Relaxed point defects in SO8La4Se2Cu2 (Ccce)

Each is one defect in a periodic cell, named by the atoms that it adds and removes. Nearby atoms may have rearranged, and its site needn't be the most stable one. Unless it was free, the lattice is the bulk crystal's, which may come from another functional.

One interstitial Cu atom (Cu17La32O64S8Se16, charge -1), loosely relaxed in r2SCAN:
137
Lattice="0 11.6202 0 0 0 11.6203 16.1007 2.9051 5.8102" pbc="T T T"
O 0.895 0.862 0.814
O 0.932 6.645 0.833
O 3.688 4.341 1.407
O 3.672 10.141 1.425
O 3.658 1.428 1.469
O 3.699 7.239 1.467
O 0.91 3.727 2.077
O 0.894 9.539 2.06
La 4.873 2.819 2.909
Se 6.604 5.747 2.862
La 2.475 5.764 2.89
La 4.897 8.656 2.9
La 2.415 11.564 2.887
Se 6.58 11.602 2.902
O 0.868 2.075 3.729
O 0.892 7.879 3.705
O 3.648 4.255 4.306
O 3.613 10.038 4.305
O 3.561 1.323 4.359
Cu 8.06 1.627 4.443
Cu 8.037 4.395 4.429
Cu 8.076 7.122 4.418
O 3.69 7.167 4.37
Cu 8.036 10.193 4.375
O 0.901 5.009 4.972
O 0.864 10.784 4.989
Se 6.149 2.456 5.797
La 2.449 2.835 5.809
S 16.083 2.927 5.822
La 11.16 3.048 5.791
La 4.927 5.684 5.785
La 13.632 5.901 5.812
Se 9.977 6.252 5.792
La 2.446 8.617 5.807
Se 6.596 8.692 5.773
La 11.279 8.87 5.799
La 4.794 11.479 5.799
Se 9.513 11.651 5.769
La 13.631 11.737 5.809
Cu 7.872 5.573 6.524
O 0.857 0.824 6.635
Cu 8.185 3.283 6.579
O 15.222 7.91 6.635
O 0.903 6.599 6.682
O 15.176 13.755 6.681
Cu 8.057 10.175 7.15
O 3.685 4.299 7.242
O 12.402 4.431 7.245
O 3.567 1.382 7.329
O 3.687 7.208 7.275
O 12.518 7.356 7.337
O 3.618 10.084 7.258
O 12.457 10.269 7.259
O 12.389 13.146 7.278
Cu 7.975 12.686 7.406
Cu 7.964 7.707 7.592
O 0.908 3.719 7.869
O 15.175 5.012 7.874
O 0.883 9.559 7.852
O 15.194 10.8 7.853
La 4.883 2.793 8.696
Se 9.38 2.889 8.664
La 13.596 2.983 8.705
La 2.485 5.748 8.702
S 16.086 5.822 8.709
Se 6.69 5.86 8.686
La 11.195 5.941 8.696
La 4.873 8.644 8.721
La 13.657 8.802 8.737
La 2.421 11.557 8.731
S 16.088 11.619 8.695
La 11.193 11.713 8.716
Se 9.574 8.899 8.818
Se 6.512 11.454 8.797
O 0.897 2.069 9.523
O 15.187 6.661 9.53
O 0.903 7.912 9.507
O 15.176 12.44 9.516
O 3.711 4.282 10.127
O 12.369 4.452 10.128
Cu 8.045 12.989 10.114
O 3.664 1.373 10.203
Cu 8.035 4.381 10.199
O 3.68 7.181 10.193
Cu 8.051 7.344 10.22
O 12.416 7.363 10.208
O 3.66 10.089 10.158
O 12.411 10.269 10.158
O 12.393 13.175 10.191
Cu 8.038 10.195 10.377
O 15.155 3.73 10.786
O 0.927 5.009 10.789
O 15.199 9.58 10.841
O 0.878 10.776 10.838
La 2.474 2.874 11.607
Se 6.586 2.858 11.588
S 16.061 2.904 11.614
La 11.162 2.978 11.612
S 0.019 5.832 11.619
La 4.922 5.756 11.612
Se 9.519 5.863 11.603
La 13.607 5.858 11.609
La 2.466 8.668 11.624
S 16.098 8.714 11.631
La 11.188 8.79 11.64
La 4.89 11.571 11.635
La 13.608 11.687 11.622
Se 6.566 8.686 11.674
Se 9.502 11.701 11.675
O 15.189 7.867 12.429
O 15.147 13.708 12.445
Cu 8.06 4.341 12.955
O 12.391 4.391 13.031
O 12.409 10.214 13.048
Cu 8.061 7.245 13.139
O 12.427 7.31 13.089
Cu 8.042 10.191 13.088
O 12.377 13.115 13.09
Cu 8.016 1.5 13.177
O 15.17 5.007 13.696
O 15.184 10.82 13.671
Se 9.477 2.999 14.523
La 13.607 2.968 14.512
S 16.097 5.815 14.516
La 11.214 5.922 14.536
Se 9.495 8.757 14.516
La 13.67 8.789 14.508
S 16.09 11.642 14.501
La 11.18 11.693 14.523
O 15.22 6.659 15.348
O 15.186 12.473 15.323
O 12.44 4.474 15.928
O 12.468 10.314 15.925
O 12.532 7.418 15.981
O 12.389 13.189 15.991
O 15.182 3.734 16.598
O 15.218 9.577 16.615

One interstitial Cu atom (Cu17La32O64S8Se16, charge -3), relaxed in r2SCAN:
137
Lattice="0 11.6202 0 0 0 11.6203 16.1007 2.9051 5.8102" pbc="T T T"
O 0.891 0.83 0.847
O 0.887 6.66 0.815
O 3.552 4.361 1.335
O 3.671 1.485 1.444
O 3.553 7.358 1.413
O 3.651 10.217 1.386
O 0.875 3.732 2.115
O 0.884 9.584 2.118
Se 6.122 5.798 2.614
La 2.459 5.822 2.838
La 4.886 8.718 2.841
Se 6.512 11.588 2.841
La 4.894 2.921 2.859
La 2.475 11.633 2.881
Cu 8.61 4.635 3.257
O 0.885 7.886 3.726
O 0.909 2.066 3.752
O 3.602 4.296 4.273
O 3.607 7.293 4.324
O 3.65 10.152 4.297
O 3.652 1.427 4.351
Cu 8.573 6.705 4.416
Cu 8.024 10.27 4.385
Cu 8.042 12.837 4.37
O 0.894 5.03 4.99
O 0.886 10.817 4.982
Cu 7.445 4.788 5.368
La 4.793 5.835 5.735
Se 6.591 2.637 5.77
La 2.462 2.893 5.785
S 16.082 2.924 5.823
S -0.001 5.84 5.837
La 2.457 8.754 5.787
La 4.902 11.622 5.779
La 11.177 2.914 5.871
La 13.609 5.808 5.9
La 11.217 8.716 5.898
Se 6.547 8.93 5.86
Se 9.576 11.594 5.895
La 13.604 11.634 5.859
Se 10.074 5.878 6.137
Cu 7.439 6.837 6.578
O 15.216 7.887 6.623
O 15.18 13.705 6.636
O 0.893 0.828 6.653
O 0.908 6.658 6.666
O 3.653 4.371 7.21
O 3.632 10.225 7.22
O 3.659 1.491 7.273
O 12.493 4.28 7.328
O 3.645 7.331 7.266
O 12.439 10.16 7.302
Cu 8.059 12.967 7.327
O 12.399 13.045 7.342
O 12.583 7.288 7.428
Cu 8.067 10.211 7.354
Cu 8.354 4.785 7.621
O 0.888 3.713 7.885
O 15.186 4.972 7.936
O 0.882 9.566 7.908
O 15.19 10.827 7.883
La 4.911 2.919 8.665
La 2.458 5.823 8.678
La 4.911 8.75 8.684
Se 9.544 8.754 8.749
La 2.469 11.641 8.7
S 16.087 11.638 8.731
Se 9.452 2.9 8.755
La 13.615 2.889 8.778
S 16.091 5.801 8.755
Se 6.518 5.941 8.815
La 11.269 5.869 8.818
La 13.672 8.762 8.789
Se 6.53 11.622 8.752
La 11.165 11.6 8.764
O 0.896 2.059 9.533
O 0.875 7.88 9.525
O 15.194 6.612 9.604
O 15.172 12.434 9.578
O 3.64 4.323 10.073
Cu 8.06 4.526 10.13
O 3.606 7.281 10.137
Cu 8.047 10.132 10.148
O 3.651 10.171 10.113
O 3.687 1.438 10.158
O 12.435 4.377 10.228
Cu 8.047 7.372 10.188
O 12.423 10.214 10.199
Cu 8.065 12.957 10.152
O 12.38 13.106 10.247
O 12.471 7.332 10.293
O 15.185 3.757 10.821
O 0.902 5.028 10.761
O 15.191 9.589 10.846
O 0.881 10.828 10.787
Se 6.579 2.853 11.531
La 2.452 2.89 11.574
S 16.087 2.917 11.632
La 4.814 5.851 11.557
Se 9.55 5.893 11.582
La 2.426 8.753 11.58
Se 6.542 8.768 11.595
La 4.911 11.61 11.586
Se 9.539 11.568 11.599
La 11.163 2.904 11.685
La 13.626 5.812 11.691
La 11.163 8.731 11.671
La 13.598 11.636 11.662
O 15.181 13.705 12.449
O 15.201 7.913 12.471
Cu 7.692 4.637 12.622
Cu 7.97 12.932 12.926
Cu 7.992 10.157 13.031
O 12.418 4.308 13.093
O 12.441 7.273 13.143
O 12.408 10.149 13.089
O 12.414 13.037 13.138
O 15.174 4.973 13.714
Cu 8.466 6.726 13.666
O 15.172 10.823 13.689
Se 9.479 2.547 14.475
S 16.088 5.8 14.531
S 16.079 11.632 14.528
La 13.612 2.883 14.569
La 11.29 5.836 14.632
La 13.634 8.746 14.569
Se 9.434 8.805 14.605
La 11.165 11.595 14.581
O 15.196 6.622 15.368
O 15.176 12.44 15.374
O 12.466 4.327 16.016
O 12.429 10.208 16.001
O 12.507 7.347 16.082
O 12.414 13.095 16.056
O 15.183 3.768 16.635
O 15.172 9.563 16.613
S 16.093 8.733 17.418

One interstitial Cu atom (Cu17La32O64S8Se16, charge -2, atomic moments summing to 0.6 μB), loosely relaxed in r2SCAN:
137
Lattice="0 11.6202 0 0 0 11.6203 16.1007 2.9051 5.8102" pbc="T T T"
O 0.889 0.854 0.813
O 0.922 6.652 0.824
O 3.676 4.348 1.401
O 3.66 10.148 1.422
O 3.659 1.438 1.467
O 3.687 7.255 1.458
O 0.904 3.729 2.078
O 0.889 9.54 2.061
Se 6.586 5.75 2.807
La 4.889 2.834 2.912
La 2.482 5.778 2.885
La 4.909 8.668 2.895
La 2.429 11.576 2.886
Se 6.577 11.603 2.885
O 0.868 2.077 3.731
O 0.888 7.88 3.706
O 3.631 4.265 4.29
O 3.624 10.06 4.301
Cu 8.003 10.126 4.306
O 3.563 1.329 4.355
Cu 8.033 4.416 4.418
O 3.687 7.187 4.355
Cu 8.041 7.089 4.462
Cu 8.285 1.864 4.697
O 0.895 5.009 4.969
O 0.868 10.781 4.985
Se 9.512 11.576 5.733
Se 6.108 2.546 5.818
La 2.466 2.841 5.808
S 16.078 2.919 5.819
La 11.154 3.028 5.797
La 4.935 5.705 5.782
La 13.618 5.886 5.814
Se 10.008 6.177 5.814
La 2.472 8.636 5.799
Se 6.58 8.714 5.782
La 11.265 8.828 5.802
La 4.825 11.514 5.796
La 13.609 11.713 5.806
Cu 7.799 5.634 6.462
O 0.857 0.82 6.633
Cu 8.25 3.343 6.608
O 15.218 7.91 6.634
O 0.901 6.612 6.67
O 15.17 13.744 6.673
O 3.662 4.323 7.248
Cu 8.04 10.196 7.172
O 3.553 1.387 7.336
O 12.426 4.41 7.262
O 3.676 7.23 7.284
O 12.529 7.337 7.347
O 3.625 10.108 7.253
O 12.451 10.245 7.255
O 12.399 13.122 7.284
Cu 8.033 12.712 7.37
Cu 7.924 7.719 7.614
O 0.9 3.718 7.87
O 15.177 5.006 7.875
O 0.883 9.554 7.853
O 15.189 10.799 7.856
La 4.887 2.814 8.682
Se 9.391 2.91 8.743
La 13.595 2.965 8.712
La 2.482 5.76 8.701
S 16.084 5.821 8.71
Se 6.698 5.859 8.738
La 11.195 5.909 8.7
La 4.877 8.655 8.72
La 13.648 8.789 8.736
La 2.427 11.566 8.733
S 16.085 11.618 8.696
La 11.188 11.704 8.714
Se 9.581 8.883 8.813
Se 6.529 11.497 8.778
O 0.895 2.069 9.528
O 15.182 6.657 9.53
O 0.894 7.91 9.512
O 15.173 12.438 9.519
O 3.697 4.291 10.126
O 12.391 4.442 10.134
O 3.663 1.382 10.205
O 3.665 7.194 10.19
Cu 8.057 7.339 10.241
O 12.422 7.351 10.212
O 3.66 10.098 10.15
O 12.408 10.255 10.152
Cu 8.059 12.969 10.152
O 12.401 13.158 10.193
Cu 8.04 4.387 10.267
Cu 8.041 10.194 10.344
O 15.158 3.724 10.783
O 0.918 5.01 10.784
O 15.193 9.579 10.834
O 0.875 10.771 10.834
La 2.474 2.882 11.608
Se 6.56 2.853 11.578
S 16.063 2.899 11.612
La 11.153 2.968 11.607
S 0.011 5.833 11.615
La 4.924 5.767 11.608
La 13.605 5.848 11.614
Se 9.542 5.875 11.61
La 2.47 8.68 11.617
S 16.095 8.719 11.627
La 11.185 8.771 11.642
La 4.893 11.57 11.638
La 13.596 11.671 11.62
Se 6.56 8.71 11.656
Se 9.523 11.655 11.67
O 15.189 7.876 12.432
O 15.15 13.7 12.439
Cu 8.052 4.354 12.945
O 12.405 4.378 13.028
O 12.406 10.199 13.047
Cu 7.998 1.475 13.102
Cu 8.043 7.265 13.099
O 12.427 7.291 13.095
Cu 8.039 10.183 13.105
O 12.39 13.097 13.085
O 15.17 4.998 13.699
O 15.18 10.815 13.673
Se 9.489 2.967 14.436
La 13.598 2.952 14.51
S 16.094 5.812 14.518
La 11.205 5.887 14.539
Se 9.493 8.709 14.517
La 13.654 8.778 14.507
S 16.086 11.639 14.501
La 11.169 11.685 14.521
O 15.212 6.653 15.349
O 15.181 12.471 15.322
O 12.458 4.459 15.918
O 12.458 10.289 15.924
O 12.531 7.403 15.978
O 12.39 13.162 15.983
O 15.18 3.726 16.594
O 15.206 9.573 16.61

One interstitial O atom (Cu16La32O65S8Se16, charge -2), loosely relaxed in r2SCAN:
137
Lattice="0 11.6202 0 0 0 11.6203 16.1007 2.9051 5.8102" pbc="T T T"
O 0.884 0.826 0.834
O 0.886 6.621 0.836
O 3.688 4.371 1.425
O 3.676 10.189 1.43
O 3.648 1.47 1.475
O 3.705 7.281 1.477
O 0.88 3.739 2.084
O 0.891 9.511 2.058
Se 6.532 11.732 2.778
La 4.892 2.906 2.914
La 2.52 5.81 2.925
Se 6.608 5.787 2.885
La 4.917 8.733 2.914
La 2.461 11.619 2.901
O 0.879 2.083 3.735
O 0.878 7.867 3.723
Cu 8.3 10.547 3.981
Cu 8.051 1.483 4.278
O 3.649 4.301 4.309
Cu 8.055 4.339 4.343
Cu 8.066 7.253 4.255
O 3.659 10.161 4.311
O 3.675 1.422 4.377
O 3.707 7.278 4.39
O 0.884 4.97 4.979
O 0.877 10.811 4.961
Se 6.871 9.193 5.321
La 2.514 2.923 5.822
Se 6.611 2.877 5.787
La 11.184 2.899 5.812
S 16.087 2.906 5.811
Se 9.425 5.821 5.842
La 13.591 5.816 5.826
La 2.441 8.719 5.796
La 11.138 8.717 5.804
S 16.075 8.703 5.83
La 4.916 11.61 5.786
La 13.616 11.612 5.814
Se 9.577 11.714 5.791
La 4.99 5.932 5.946
O 0.899 0.829 6.628
O 0.824 6.636 6.619
O 15.179 13.697 6.636
O 15.152 7.891 6.657
Cu 8.041 7.668 6.884
O 12.385 4.336 7.247
O 6.13 7.293 7.243
O 12.385 10.13 7.226
O 3.703 10.182 7.194
Cu 8.075 10.26 7.244
O 3.708 1.475 7.293
Cu 8.046 1.473 7.282
Cu 8.05 4.266 7.269
O 3.701 4.385 7.288
O 12.354 7.226 7.292
O 3.436 7.291 7.314
O 12.433 13.043 7.292
O 0.873 3.734 7.887
O 15.172 4.988 7.888
O 0.884 9.549 7.911
O 15.165 10.779 7.881
La 4.973 8.588 8.614
Se 9.573 2.818 8.748
La 4.93 2.927 8.748
La 13.611 2.91 8.716
La 2.427 5.785 8.736
La 11.114 5.799 8.723
S 16.08 5.815 8.718
Se 9.427 8.69 8.71
La 13.588 8.698 8.704
La 2.523 11.594 8.71
Se 6.616 11.628 8.723
La 11.184 11.618 8.714
S 16.084 11.602 8.699
Se 6.845 5.392 9.119
O 0.891 2.071 9.533
O 15.161 6.635 9.539
O 15.184 12.437 9.524
O 0.885 7.894 9.566
O 12.391 4.384 10.136
O 12.403 10.185 10.132
O 3.682 1.427 10.2
O 3.656 4.304 10.172
O 3.697 7.183 10.193
Cu 8.062 7.229 10.232
O 12.376 7.276 10.185
O 3.664 10.152 10.16
Cu 8.044 10.198 10.2
Cu 8.061 13.049 10.226
O 12.44 13.089 10.199
Cu 8.217 4.026 10.512
O 15.166 3.744 10.803
O 0.863 4.952 10.82
O 15.146 9.501 10.753
O 0.89 10.804 10.791
La 2.459 2.899 11.63
La 11.205 2.898 11.626
S 16.087 2.917 11.616
La 4.934 5.775 11.595
La 13.606 5.806 11.613
La 2.52 8.7 11.599
Se 6.617 8.719 11.633
La 11.18 8.712 11.624
S 16.058 8.694 11.597
La 4.894 11.59 11.602
Se 9.572 11.618 11.617
La 13.637 11.608 11.607
Se 6.534 2.772 11.745
Se 9.568 5.782 11.716
O 15.15 7.861 12.418
O 15.19 13.7 12.441
O 12.441 10.135 13.031
Cu 8.063 10.219 13.034
Cu 8.05 4.288 13.098
O 12.433 4.324 13.057
O 12.423 7.23 13.104
Cu 8.046 7.273 13.085
O 12.443 13.043 13.098
Cu 8.144 13.07 13.085
O 15.18 4.972 13.693
O 15.174 10.801 13.725
Se 9.585 8.736 14.442
Se 9.571 2.911 14.532
La 13.638 2.913 14.531
La 11.179 5.808 14.528
S 16.082 5.799 14.523
La 13.615 8.708 14.53
La 11.217 11.624 14.516
S 16.085 11.626 14.548
O 15.164 6.617 15.349
O 15.176 12.45 15.375
O 12.412 10.193 15.949
O 12.411 4.389 15.96
O 12.394 7.294 16.014
O 12.437 13.111 16.005
O 15.175 3.739 16.615
O 15.175 9.528 16.614

One interstitial O atom (Cu16La32O65S8Se16, charge -1, atomic moments summing to 0.8 μB), loosely relaxed in r2SCAN:
137
Lattice="0 11.6202 0 0 0 11.6203 16.1007 2.9051 5.8102" pbc="T T T"
O 0.887 0.827 0.828
O 0.89 6.628 0.829
O 3.674 4.38 1.426
O 3.669 10.195 1.409
O 3.657 1.478 1.47
O 3.687 7.287 1.464
O 0.885 3.738 2.083
O 0.893 9.519 2.061
Se 6.54 11.722 2.783
La 4.886 2.916 2.908
La 2.499 5.817 2.926
Se 6.596 5.795 2.886
La 4.9 8.736 2.888
La 2.457 11.629 2.895
O 0.885 2.085 3.734
O 0.884 7.876 3.723
Cu 8.201 10.483 4.06
Cu 8.087 7.243 4.24
Cu 8.044 1.465 4.288
O 3.671 4.325 4.319
Cu 8.054 4.344 4.33
O 3.659 10.167 4.3
O 3.671 1.438 4.373
O 3.709 7.274 4.383
O 0.888 4.976 4.979
O 0.882 10.812 4.962
Se 6.731 9.086 5.421
La 2.496 2.937 5.81
Se 6.61 2.896 5.793
La 11.184 2.897 5.815
S 16.089 2.905 5.807
La 13.608 5.811 5.825
La 2.44 8.732 5.784
La 11.152 8.715 5.813
S 16.08 8.71 5.82
La 4.902 11.629 5.783
La 13.623 11.611 5.819
Se 9.545 11.683 5.797
Se 9.418 5.799 5.853
La 4.981 5.922 5.903
O 0.899 0.832 6.626
O 0.851 6.639 6.621
O 15.163 7.893 6.647
O 15.181 13.697 6.631
Cu 8.108 7.691 6.843
O 12.389 4.331 7.247
O 12.388 10.132 7.238
O 3.699 10.192 7.197
Cu 8.086 10.261 7.24
O 3.689 1.485 7.279
Cu 8.034 1.477 7.28
Cu 8.083 4.226 7.328
O 3.717 4.406 7.262
O 12.37 7.227 7.294
O 3.528 7.308 7.279
O 12.416 13.04 7.296
O 6.288 7.123 7.398
O 0.886 3.737 7.891
O 15.177 4.988 7.889
O 0.888 9.543 7.901
O 15.17 10.783 7.883
La 4.971 8.631 8.605
La 4.901 2.912 8.727
La 13.624 2.906 8.717
La 2.442 5.805 8.713
La 11.142 5.803 8.723
S 16.083 5.815 8.718
Se 9.406 8.675 8.734
La 13.602 8.699 8.714
La 2.497 11.603 8.699
Se 6.6 11.626 8.712
La 11.181 11.608 8.722
S 16.087 11.608 8.701
Se 9.568 2.825 8.763
Se 6.806 5.439 9.059
O 0.894 2.074 9.534
O 15.167 6.637 9.54
O 15.184 12.44 9.526
O 0.891 7.888 9.553
O 12.399 4.379 10.142
O 3.682 10.149 10.14
O 12.399 10.183 10.142
O 3.677 1.422 10.188
O 3.65 4.318 10.152
O 3.716 7.209 10.166
O 12.38 7.279 10.194
Cu 8.044 10.224 10.21
Cu 8.05 13.01 10.215
O 12.434 13.085 10.2
Cu 8.075 7.153 10.264
Cu 8.236 4.067 10.486
O 15.169 3.744 10.801
O 0.875 4.968 10.806
O 15.159 9.515 10.767
O 0.896 10.803 10.789
La 2.46 2.902 11.619
La 11.221 2.888 11.641
S 16.089 2.918 11.614
La 4.905 5.787 11.607
La 13.617 5.81 11.619
La 2.496 8.705 11.585
Se 6.611 8.711 11.616
La 11.179 8.711 11.628
S 16.071 8.703 11.604
La 4.896 11.608 11.598
Se 9.547 11.623 11.637
La 13.644 11.606 11.614
Se 6.532 2.832 11.673
Se 9.566 5.777 11.717
O 15.163 7.874 12.428
O 15.19 13.702 12.44
O 12.428 10.133 13.04
Cu 8.048 10.198 13.035
Cu 8.089 1.501 13.058
Cu 8.042 4.283 13.107
O 12.432 4.325 13.062
O 12.411 7.232 13.107
Cu 8.035 7.271 13.085
O 12.445 13.038 13.106
O 15.185 4.98 13.692
O 15.177 10.795 13.717
Se 9.552 2.903 14.532
La 13.642 2.91 14.539
La 11.188 5.804 14.539
S 16.088 5.805 14.523
Se 9.55 8.734 14.477
La 13.623 8.703 14.533
La 11.208 11.623 14.522
S 16.088 11.621 14.538
O 15.172 6.623 15.35
O 15.181 12.445 15.367
O 12.405 4.383 15.967
O 12.392 7.289 16.018
O 12.41 10.191 15.952
O 12.426 13.103 16.011
O 15.178 3.735 16.608
O 15.176 9.535 16.609

One interstitial Se atom (Cu16La32O64S8Se17, charge -2), loosely relaxed in r2SCAN:
137
Lattice="0 11.6202 0 0 0 11.6203 16.1007 2.9051 5.8102" pbc="T T T"
O 0.945 0.8 0.839
O 0.954 6.67 0.814
O 3.652 4.36 1.417
O 3.702 10.2 1.424
O 3.7 1.472 1.471
O 3.661 7.311 1.482
O 0.941 3.737 2.111
O 0.932 9.555 2.127
Se 6.491 5.802 2.664
S 0.04 2.904 2.935
La 4.887 2.899 2.901
La 2.48 5.81 2.888
S 0.029 8.7 2.921
La 4.898 8.723 2.902
La 2.482 11.623 2.895
Se 6.604 11.62 2.865
O 0.927 7.849 3.725
O 0.952 2.089 3.766
Cu 7.822 4.096 4.114
Cu 7.888 7.5 4.106
O 3.654 4.311 4.316
O 3.65 10.142 4.318
Cu 8.055 10.213 4.35
Cu 8.066 13.042 4.333
O 3.659 1.418 4.369
O 3.655 7.266 4.363
O 0.928 10.809 4.948
O 0.933 5.029 4.976
Se 6.491 2.657 5.812
La 2.483 2.89 5.818
La 11.307 2.934 5.823
S 0.033 5.824 5.833
La 4.819 5.811 5.813
Se 7.689 5.817 5.822
Se 10.595 5.807 5.819
La 13.664 5.814 5.822
La 2.479 8.729 5.816
La 11.309 8.686 5.817
Se 6.489 8.957 5.809
S 0.027 11.607 5.803
La 4.895 11.621 5.816
Se 9.546 11.627 5.826
La 13.651 11.617 5.822
O 15.233 13.677 6.639
O 0.929 0.777 6.66
O 0.937 6.627 6.68
O 15.263 7.916 6.657
O 3.649 1.473 7.319
O 12.643 4.225 7.304
O 3.664 4.359 7.267
O 3.654 7.309 7.312
O 3.652 10.196 7.258
Cu 8.053 10.19 7.285
O 12.46 10.153 7.265
O 12.461 13.017 7.312
Cu 8.057 13.056 7.314
O 12.641 7.298 7.405
Cu 7.876 4.088 7.503
Cu 7.86 7.531 7.522
O 0.952 3.711 7.864
O 15.261 4.971 7.919
O 0.926 9.581 7.914
O 15.233 10.804 7.875
S 0.044 2.899 8.702
La 4.896 2.898 8.729
Se 9.553 2.913 8.731
La 2.476 5.803 8.736
La 11.311 5.815 8.697
S 0.025 8.728 8.713
La 4.888 8.718 8.729
Se 9.54 8.724 8.735
La 2.482 11.614 8.741
La 11.212 11.618 8.711
La 13.702 2.872 8.756
La 13.705 8.748 8.759
Se 6.593 11.616 8.751
Se 6.486 5.803 8.961
O 0.95 2.069 9.526
O 0.925 7.872 9.507
O 15.232 6.629 9.573
O 15.216 12.395 9.583
Cu 8.074 13.059 10.148
O 3.698 1.421 10.211
O 3.647 4.301 10.153
Cu 8.056 4.348 10.214
O 12.463 4.37 10.166
O 3.649 7.253 10.205
Cu 8.053 7.272 10.198
O 12.462 7.306 10.236
O 3.704 10.147 10.157
Cu 8.05 10.188 10.189
O 12.412 10.196 10.161
O 12.414 13.092 10.207
O 15.231 3.751 10.816
O 0.941 5.007 10.795
O 0.954 10.762 10.816
O 15.219 9.581 10.855
La 2.467 2.891 11.627
Se 6.601 2.864 11.618
La 11.211 2.923 11.627
S 0.041 5.833 11.625
La 4.891 5.808 11.624
Se 9.546 5.818 11.637
La 13.652 5.811 11.633
La 2.483 8.724 11.625
Se 6.595 8.746 11.621
La 11.211 8.7 11.637
S 0.041 11.597 11.628
La 4.935 11.618 11.622
Se 9.516 11.63 11.637
La 13.604 11.621 11.631
O 15.238 7.874 12.447
O 15.217 13.655 12.398
Cu 8.066 4.327 13.048
O 12.46 4.319 13.029
Cu 8.054 1.49 13.1
Cu 8.053 7.308 13.066
O 12.466 7.253 13.099
Cu 8.071 10.143 13.064
O 12.409 10.154 13.055
O 12.41 13.045 13.102
O 15.234 4.979 13.691
O 15.215 10.845 13.667
Se 9.55 2.918 14.542
La 13.708 2.874 14.498
Se 9.554 8.726 14.541
La 13.704 8.755 14.505
La 11.309 5.81 14.569
La 11.209 11.627 14.556
O 15.264 6.643 15.337
O 15.229 12.432 15.381
O 12.645 4.325 15.857
O 12.46 10.226 15.949
O 12.646 7.396 15.955
O 12.466 13.089 15.999
O 15.264 3.707 16.598
O 15.23 9.561 16.614

One interstitial Se atom (Cu16La32O64S8Se17, charge -4), relaxed in r2SCAN:
137
Lattice="0 11.6202 0 0 0 11.6203 16.1007 2.9051 5.8102" pbc="T T T"
O 0.894 0.863 0.794
O 0.868 6.635 0.821
O 3.605 4.35 1.337
O 3.614 10.218 1.342
O 3.724 1.493 1.447
O 3.495 7.354 1.376
O 0.888 3.721 2.077
O 0.876 9.604 2.08
Se 6.068 5.93 2.552
La 2.477 5.793 2.813
La 4.835 8.693 2.789
Se 6.49 11.468 2.771
La 2.469 11.651 2.833
La 4.978 2.932 2.939
Cu 8.556 4.724 3.515
O 0.899 2.057 3.715
O 0.846 7.891 3.677
Cu 8.136 12.762 4.087
O 3.542 10.083 4.239
O 3.634 1.414 4.33
O 3.626 4.287 4.278
O 3.533 7.279 4.318
Cu 8.069 10.225 4.423
O 0.898 5.029 4.962
Cu 7.946 6.775 5.041
O 0.856 10.811 4.977
Se 7.202 4.524 5.428
La 4.807 5.907 5.731
La 4.774 11.468 5.744
La 2.479 2.882 5.77
La 11.1 2.954 5.836
La 13.591 5.831 5.848
La 2.369 8.702 5.774
Se 6.622 8.719 5.788
La 13.591 11.676 5.826
Se 6.738 1.779 5.931
La 11.249 8.766 5.86
Se 9.67 11.497 5.885
Se 9.998 6.054 6.112
O 0.882 0.842 6.629
O 15.214 7.853 6.585
O 15.172 13.75 6.625
O 0.895 6.613 6.68
O 3.694 4.343 7.184
O 3.566 10.138 7.237
Cu 8.061 10.14 7.249
O 3.623 1.454 7.271
O 12.439 4.326 7.273
O 3.589 7.313 7.271
O 12.483 10.182 7.285
O 12.384 13.086 7.309
O 12.594 7.308 7.392
Cu 8.33 4.73 7.527
Cu 8.129 7.358 7.483
Cu 8.29 12.767 7.604
O 15.175 10.864 7.819
O 0.895 3.704 7.863
O 15.179 4.98 7.897
O 0.852 9.594 7.894
La 4.968 2.851 8.587
La 13.59 2.929 8.732
La 2.478 5.772 8.67
S 16.093 5.801 8.715
La 4.865 8.718 8.704
La 2.457 11.634 8.704
La 11.185 11.635 8.735
S 16.069 11.659 8.683
Se 9.473 2.943 8.752
Se 6.517 5.924 8.78
La 11.254 5.899 8.781
Se 9.585 8.802 8.783
La 13.687 8.774 8.758
Se 6.581 11.45 8.866
O 0.904 2.066 9.526
O 0.859 7.892 9.496
O 15.153 12.457 9.527
O 15.203 6.621 9.562
O 3.696 4.285 10.039
O 3.734 1.417 10.138
O 3.589 7.252 10.127
O 3.619 10.153 10.105
O 12.444 4.4 10.182
Cu 8.026 4.562 10.196
Cu 8.041 7.34 10.213
O 12.432 10.235 10.164
Cu 8.037 13.012 10.193
O 12.384 13.14 10.217
O 12.495 7.356 10.256
Cu 8.061 10.057 10.322
O 15.173 3.771 10.797
O 0.93 5.02 10.752
O 15.196 9.59 10.847
O 0.847 10.842 10.755
La 4.851 5.83 11.53
Se 9.633 5.921 11.491
La 2.53 2.884 11.565
Se 6.679 2.935 11.618
La 11.142 2.946 11.649
S 16.067 2.932 11.617
La 2.394 8.74 11.556
Se 6.483 8.687 11.583
S 16.096 8.723 11.63
La 4.944 11.591 11.582
Se 9.563 11.626 11.588
La 13.592 11.668 11.633
La 13.61 5.829 11.662
La 11.178 8.755 11.66
O 15.196 7.872 12.43
O 15.154 13.738 12.444
Cu 7.886 4.9 12.787
Cu 7.985 10.127 12.923
Cu 7.984 12.93 13.02
O 12.394 4.344 13.065
O 12.445 7.3 13.109
O 12.443 10.178 13.051
O 12.414 13.072 13.108
O 15.173 4.974 13.713
O 15.167 10.838 13.65
Cu 8.385 6.861 14.225
Se 9.532 2.654 14.5
S 16.095 5.801 14.52
La 13.64 8.758 14.533
Se 9.512 8.926 14.465
La 11.169 11.627 14.543
S 16.059 11.645 14.507
La 13.559 2.931 14.555
La 11.206 5.892 14.576
O 15.212 6.639 15.35
O 15.145 12.44 15.354
O 12.388 4.381 15.997
O 12.508 7.371 16.038
O 12.473 10.241 15.955
O 12.395 13.142 16.044
O 15.16 3.792 16.604
O 15.186 9.544 16.59
S 16.067 2.955 17.411
S 16.097 8.712 17.399
